Relaxed structures from a DFT study of the reaction H2(g) + Cl* → H* + HCl(g) (exchange with a surface group; the two bonds swap partners) at a surface Si atom at a step's edge on otherwise H-covered 4H-SiC(000-1) with bilayer steps

They can include metastable forms and reference structures, such as a clean host or a free molecule. Learned potentials proposed many of the starting structures, and made any amorphous part.

A slab (C80ClH73Si80), relaxed in r2SCAN+rVV10 with the first 96 atoms held:
234
Lattice="12.2996 0 0 0 21.3035 0 0 0 22.5" pbc="T T F"
H 0 0 6
H 3.075 0 6
H 6.15 0 6
H 9.225 0 6
H 1.537 2.663 6
H 4.612 2.663 6
H 7.687 2.663 6
H 10.762 2.663 6
H 0 5.326 6
H 3.075 5.326 6
H 6.15 5.326 6
H 9.225 5.326 6
H 1.537 7.989 6
H 4.612 7.989 6
H 7.687 7.989 6
H 10.762 7.989 6
H 0 10.652 6
H 3.075 10.652 6
H 6.15 10.652 6
H 9.225 10.652 6
H 1.537 13.315 6
H 4.612 13.315 6
H 7.687 13.315 6
H 10.762 13.315 6
H 0 15.978 6
H 3.075 15.978 6
H 6.15 15.978 6
H 9.225 15.978 6
H 1.537 18.641 6
H 4.612 18.641 6
H 7.687 18.641 6
H 10.762 18.641 6
Si 0 0 7.49
Si 3.075 0 7.49
Si 6.15 0 7.49
Si 9.225 0 7.49
Si 1.537 2.663 7.49
Si 4.612 2.663 7.49
Si 7.687 2.663 7.49
Si 10.762 2.663 7.49
Si 0 5.326 7.49
Si 3.075 5.326 7.49
Si 6.15 5.326 7.49
Si 9.225 5.326 7.49
Si 1.537 7.989 7.49
Si 4.612 7.989 7.49
Si 7.687 7.989 7.49
Si 10.762 7.989 7.49
Si 0 10.652 7.49
Si 3.075 10.652 7.49
Si 6.15 10.652 7.49
Si 9.225 10.652 7.49
Si 1.537 13.315 7.49
Si 4.612 13.315 7.49
Si 7.687 13.315 7.49
Si 10.762 13.315 7.49
Si 0 15.978 7.49
Si 3.075 15.978 7.49
Si 6.15 15.978 7.49
Si 9.225 15.978 7.49
Si 1.537 18.641 7.49
Si 4.612 18.641 7.49
Si 7.687 18.641 7.49
Si 10.762 18.641 7.49
C 0 1.775 8.117
C 3.075 1.775 8.117
C 6.15 1.775 8.117
C 9.225 1.775 8.117
C 1.537 4.438 8.117
C 4.612 4.438 8.117
C 7.687 4.438 8.117
C 10.762 4.438 8.117
C 0 7.101 8.117
C 3.075 7.101 8.117
C 6.15 7.101 8.117
C 9.225 7.101 8.117
C 1.537 9.764 8.117
C 4.612 9.764 8.117
C 7.687 9.764 8.117
C 10.762 9.764 8.117
C 0 12.427 8.117
C 3.075 12.427 8.117
C 6.15 12.427 8.117
C 9.225 12.427 8.117
C 1.537 15.09 8.117
C 4.612 15.09 8.117
C 7.687 15.09 8.117
C 10.762 15.09 8.117
C 0 17.753 8.117
C 3.075 17.753 8.117
C 6.15 17.753 8.117
C 9.225 17.753 8.117
C 1.537 20.416 8.117
C 4.612 20.416 8.117
C 7.687 20.416 8.117
C 10.762 20.416 8.117
Si 0 1.779 10.002
Si 3.075 1.779 10.002
Si 6.15 1.78 10.003
Si 9.225 1.779 10.002
Si 1.537 4.441 9.999
Si 4.611 4.439 9.996
Si 7.689 4.439 9.996
Si 10.762 4.441 9.999
Si 0 7.103 10
Si 3.074 7.101 9.998
Si 6.15 7.091 10.003
Si 9.226 7.101 9.997
Si 1.537 9.761 9.999
Si 4.609 9.757 10.005
Si 7.69 9.757 10.005
Si 10.763 9.761 9.999
Si 0 12.424 9.998
Si 3.074 12.423 9.998
Si 6.15 12.424 9.997
Si 9.225 12.423 9.998
Si 1.537 15.09 10.008
Si 4.612 15.09 10.008
Si 7.687 15.09 10.008
Si 10.762 15.09 10.008
Si 0 17.748 10.014
Si 3.075 17.748 10.014
Si 6.15 17.748 10.014
Si 9.225 17.748 10.014
Si 1.537 20.423 9.986
Si 4.613 20.423 9.986
Si 7.687 20.423 9.986
Si 10.762 20.423 9.986
C 1.537 0.888 10.59
C 4.612 0.889 10.591
C 7.687 0.889 10.591
C 10.763 0.889 10.591
C 0 3.554 10.591
C 3.074 3.554 10.591
C 6.15 3.556 10.591
C 9.225 3.553 10.591
C 1.537 6.216 10.582
C 4.606 6.212 10.574
C 7.694 6.212 10.574
C 10.763 6.216 10.583
C 0 8.875 10.632
C 3.073 8.873 10.632
C 9.227 8.874 10.632
C 1.538 11.534 10.63
C 4.613 11.533 10.629
C 7.686 11.533 10.628
C 10.762 11.534 10.629
C 0 14.196 10.628
C 3.075 14.196 10.628
C 6.15 14.196 10.628
C 9.224 14.195 10.628
C 0 19.537 10.567
C 3.075 19.537 10.567
C 6.15 19.537 10.567
C 9.225 19.537 10.567
C 6.15 8.859 10.664
C 1.537 16.867 10.663
C 4.613 16.867 10.663
C 7.687 16.867 10.664
C 10.762 16.867 10.663
H 1.537 0.883 11.692
H 4.612 0.884 11.692
H 7.687 0.884 11.692
H 10.762 0.883 11.692
H 0 3.558 11.692
H 3.077 3.559 11.692
H 6.15 3.564 11.692
H 9.223 3.558 11.692
H 1.539 6.201 11.682
H 4.601 6.191 11.671
H 7.699 6.191 11.671
H 10.761 6.201 11.682
H 0 19.584 11.661
H 3.075 19.585 11.661
H 6.15 19.585 11.661
H 9.225 19.585 11.661
Si 0 8.873 12.513
Si 3.068 8.87 12.512
Si 6.15 8.916 12.541
Si 9.231 8.87 12.512
Si 1.536 11.522 12.52
Si 4.609 11.529 12.517
Si 7.69 11.529 12.517
Si 10.764 11.522 12.52
Si 0 14.178 12.516
Si 3.074 14.179 12.516
Si 6.15 14.179 12.516
Si 9.225 14.179 12.516
Si 1.537 16.847 12.564
Si 4.612 16.846 12.564
Si 7.687 16.847 12.564
Si 10.762 16.847 12.564
H 0 7.473 13.041
H 3.059 7.473 13.039
H 9.241 7.474 13.038
C 1.536 9.744 13.121
C 4.604 9.749 13.124
C 7.695 9.749 13.124
C 10.763 9.744 13.121
C 0 12.404 13.116
C 3.073 12.404 13.117
C 6.15 12.403 13.115
C 9.227 12.404 13.116
C 1.537 15.055 13.114
C 4.612 15.054 13.114
C 7.688 15.054 13.115
C 10.763 15.055 13.114
C 0 17.604 13.313
C 3.075 17.603 13.313
C 6.15 17.604 13.314
C 9.225 17.604 13.313
H 0 18.695 13.304
H 3.075 18.694 13.304
H 6.15 18.694 13.304
H 9.224 18.695 13.304
Cl 6.15 7.061 13.563
H 1.537 9.743 14.22
H 10.762 9.743 14.22
H 4.601 9.754 14.223
H 7.698 9.754 14.223
H 0 12.41 14.217
H 3.075 12.411 14.217
H 6.15 12.409 14.215
H 9.225 12.411 14.217
H 1.538 15.042 14.215
H 4.612 15.041 14.215
H 7.688 15.042 14.215
H 10.762 15.042 14.215
H 0 17.302 14.369
H 3.075 17.3 14.369
H 6.149 17.301 14.369
H 9.225 17.301 14.369
H 6.139 8.686 16.265
H 6.147 9.305 16.676

A slab (C80H72Si80), relaxed in r2SCAN+rVV10 with the first 96 atoms held:
232
Lattice="12.2996 0 0 0 21.3035 0 0 0 22.5" pbc="T T F"
H 0 0 6
H 3.075 0 6
H 6.15 0 6
H 9.225 0 6
H 1.537 2.663 6
H 4.612 2.663 6
H 7.687 2.663 6
H 10.762 2.663 6
H 0 5.326 6
H 3.075 5.326 6
H 6.15 5.326 6
H 9.225 5.326 6
H 1.537 7.989 6
H 4.612 7.989 6
H 7.687 7.989 6
H 10.762 7.989 6
H 0 10.652 6
H 3.075 10.652 6
H 6.15 10.652 6
H 9.225 10.652 6
H 1.537 13.315 6
H 4.612 13.315 6
H 7.687 13.315 6
H 10.762 13.315 6
H 0 15.978 6
H 3.075 15.978 6
H 6.15 15.978 6
H 9.225 15.978 6
H 1.537 18.641 6
H 4.612 18.641 6
H 7.687 18.641 6
H 10.762 18.641 6
Si 0 0 7.49
Si 3.075 0 7.49
Si 6.15 0 7.49
Si 9.225 0 7.49
Si 1.537 2.663 7.49
Si 4.612 2.663 7.49
Si 7.687 2.663 7.49
Si 10.762 2.663 7.49
Si 0 5.326 7.49
Si 3.075 5.326 7.49
Si 6.15 5.326 7.49
Si 9.225 5.326 7.49
Si 1.537 7.989 7.49
Si 4.612 7.989 7.49
Si 7.687 7.989 7.49
Si 10.762 7.989 7.49
Si 0 10.652 7.49
Si 3.075 10.652 7.49
Si 6.15 10.652 7.49
Si 9.225 10.652 7.49
Si 1.537 13.315 7.49
Si 4.612 13.315 7.49
Si 7.687 13.315 7.49
Si 10.762 13.315 7.49
Si 0 15.978 7.49
Si 3.075 15.978 7.49
Si 6.15 15.978 7.49
Si 9.225 15.978 7.49
Si 1.537 18.641 7.49
Si 4.612 18.641 7.49
Si 7.687 18.641 7.49
Si 10.762 18.641 7.49
C 0 1.775 8.117
C 3.075 1.775 8.117
C 6.15 1.775 8.117
C 9.225 1.775 8.117
C 1.537 4.438 8.117
C 4.612 4.438 8.117
C 7.687 4.438 8.117
C 10.762 4.438 8.117
C 0 7.101 8.117
C 3.075 7.101 8.117
C 6.15 7.101 8.117
C 9.225 7.101 8.117
C 1.537 9.764 8.117
C 4.612 9.764 8.117
C 7.687 9.764 8.117
C 10.762 9.764 8.117
C 0 12.427 8.117
C 3.075 12.427 8.117
C 6.15 12.427 8.117
C 9.225 12.427 8.117
C 1.537 15.09 8.117
C 4.612 15.09 8.117
C 7.687 15.09 8.117
C 10.762 15.09 8.117
C 0 17.753 8.117
C 3.075 17.753 8.117
C 6.15 17.753 8.117
C 9.225 17.753 8.117
C 1.537 20.416 8.117
C 4.612 20.416 8.117
C 7.687 20.416 8.117
C 10.762 20.416 8.117
Si 0 1.779 10.002
Si 3.075 1.779 10.002
Si 6.15 1.779 10.002
Si 9.225 1.779 10.002
Si 1.537 4.441 9.998
Si 4.612 4.441 9.998
Si 7.687 4.441 9.998
Si 10.762 4.441 9.998
Si 0 7.103 10
Si 3.075 7.103 10
Si 6.15 7.104 10
Si 9.225 7.103 10
Si 1.538 9.76 10
Si 4.612 9.761 10
Si 7.687 9.761 10
Si 10.762 9.76 10
Si 0 12.422 9.999
Si 3.075 12.422 9.999
Si 6.15 12.422 9.999
Si 9.225 12.422 9.999
Si 1.537 15.089 10.008
Si 4.612 15.089 10.008
Si 7.687 15.088 10.008
Si 10.762 15.088 10.008
Si 0 17.746 10.014
Si 3.075 17.746 10.014
Si 6.15 17.746 10.014
Si 9.225 17.746 10.014
Si 1.538 20.422 9.986
Si 4.612 20.422 9.986
Si 7.687 20.422 9.986
Si 10.762 20.422 9.986
C 1.538 0.889 10.591
C 4.612 0.889 10.591
C 7.687 0.889 10.591
C 10.762 0.889 10.591
C 0 3.555 10.591
C 3.075 3.555 10.591
C 6.15 3.555 10.591
C 9.225 3.555 10.591
C 1.537 6.216 10.583
C 4.612 6.216 10.583
C 7.687 6.216 10.583
C 10.762 6.216 10.583
C 0 8.874 10.632
C 3.075 8.874 10.632
C 6.15 8.874 10.632
C 9.224 8.874 10.632
C 1.538 11.533 10.63
C 4.612 11.533 10.63
C 7.687 11.533 10.63
C 10.762 11.533 10.63
C 0 14.194 10.628
C 3.075 14.194 10.629
C 6.15 14.194 10.629
C 9.225 14.194 10.629
C 0 19.537 10.567
C 3.075 19.537 10.567
C 6.15 19.537 10.568
C 9.225 19.537 10.567
C 1.537 16.866 10.664
C 4.613 16.866 10.664
C 7.687 16.866 10.664
C 10.762 16.866 10.664
H 1.538 0.883 11.692
H 4.612 0.883 11.692
H 7.687 0.883 11.692
H 10.762 0.883 11.692
H 0 3.558 11.692
H 3.075 3.559 11.692
H 6.15 3.559 11.692
H 9.225 3.558 11.692
H 1.537 6.2 11.682
H 4.613 6.2 11.682
H 7.687 6.2 11.682
H 10.762 6.2 11.682
H 0 19.584 11.661
H 3.075 19.584 11.661
H 6.15 19.584 11.661
H 9.225 19.584 11.661
Si 0 8.868 12.513
Si 3.075 8.868 12.513
Si 6.15 8.869 12.513
Si 9.224 8.868 12.513
Si 1.537 11.516 12.52
Si 4.612 11.516 12.52
Si 7.687 11.516 12.52
Si 10.762 11.516 12.52
Si 0 14.173 12.516
Si 3.075 14.173 12.517
Si 6.15 14.173 12.517
Si 9.225 14.173 12.517
Si 1.537 16.842 12.564
Si 4.612 16.842 12.564
Si 7.687 16.843 12.565
Si 10.762 16.842 12.564
H 0 7.467 13.038
H 3.075 7.466 13.038
H 6.15 7.467 13.038
H 9.225 7.467 13.039
C 1.537 9.736 13.121
C 4.612 9.736 13.121
C 7.687 9.736 13.121
C 10.762 9.736 13.121
C 0 12.397 13.116
C 3.075 12.397 13.117
C 6.15 12.398 13.117
C 9.225 12.397 13.117
C 1.537 15.049 13.115
C 4.612 15.049 13.115
C 7.687 15.05 13.115
C 10.762 15.049 13.114
C 0 17.599 13.314
C 3.075 17.599 13.313
C 6.15 17.6 13.314
C 9.225 17.6 13.314
H 0 18.69 13.303
H 3.075 18.69 13.301
H 6.149 18.691 13.301
H 9.225 18.69 13.302
H 1.537 9.738 14.221
H 4.612 9.738 14.22
H 7.687 9.738 14.22
H 10.762 9.738 14.22
H 0 12.405 14.217
H 3.075 12.405 14.218
H 6.15 12.405 14.217
H 9.225 12.405 14.217
H 1.537 15.038 14.215
H 4.612 15.038 14.216
H 7.688 15.038 14.216
H 10.762 15.038 14.215
H 0 17.298 14.37
H 3.074 17.298 14.37
H 6.15 17.3 14.37
H 9.225 17.299 14.37
